Relaxed surfaces of LiBeF3 (C2/c)

Miller indices refer to the conventional cell with roughly a = 9.5 Å, b = 8.7 Å, c = 5.1 Å, beta = 110.0°. A slab's termination, or an adsorbate's site, needn't be the most stable one. Unless it was free, the lattice is the bulk crystal's, which may come from another functional.

A (110) slab (8 Be, 24 F and 8 Li atoms), relaxed in r2SCAN with the first 14 atoms held:
40
Lattice="4.9574 0 0 1.4347 6.1492 0 0 0 25.9527" pbc="T T F"
F 5.711 4.031 11.049
Li 4.109 1.795 11.479
F 3.242 0.102 11.657
Be 2.192 4.07 11.685
F 2.57 2.676 12.156
Li 1.63 0.95 12.347
F 2.198 5.163 12.776
F 4.976 1.664 13.177
Li 5.544 5.876 13.605
F 4.603 4.151 13.797
F 2.497 0.575 14.296
Be 4.981 2.756 14.268
Li 3.065 5.031 14.474
F 1.462 2.795 14.904
F 3.147 1.436 7.009
F 3.291 4.053 7.523
Li 4.036 5.907 7.583
Be 3.2 2.58 7.957
F 0.989 0.326 8.337
Li 1.888 4.731 8.743
F 1.818 2.65 8.842
F 4.306 2.273 9.057
Be 0.736 1.55 9.204
F 5.077 5.486 9.175
F 3.2 4.514 10.544
Be 4.667 5.127 10.589
F 0.76 1.154 10.684
F 1.456 5.672 15.269
Be 2.507 1.699 15.363
F 3.974 2.313 15.408
Be 1.48 5.276 16.748
F 2.097 1.341 16.778
F 2.868 4.553 16.895
F 5.356 4.176 17.111
Li 5.286 2.096 17.21
F 4.75 0.351 17.615
Be 3.974 4.246 17.996
Li 3.137 0.92 18.37
F 3.883 2.774 18.43
F 4.026 5.39 18.944
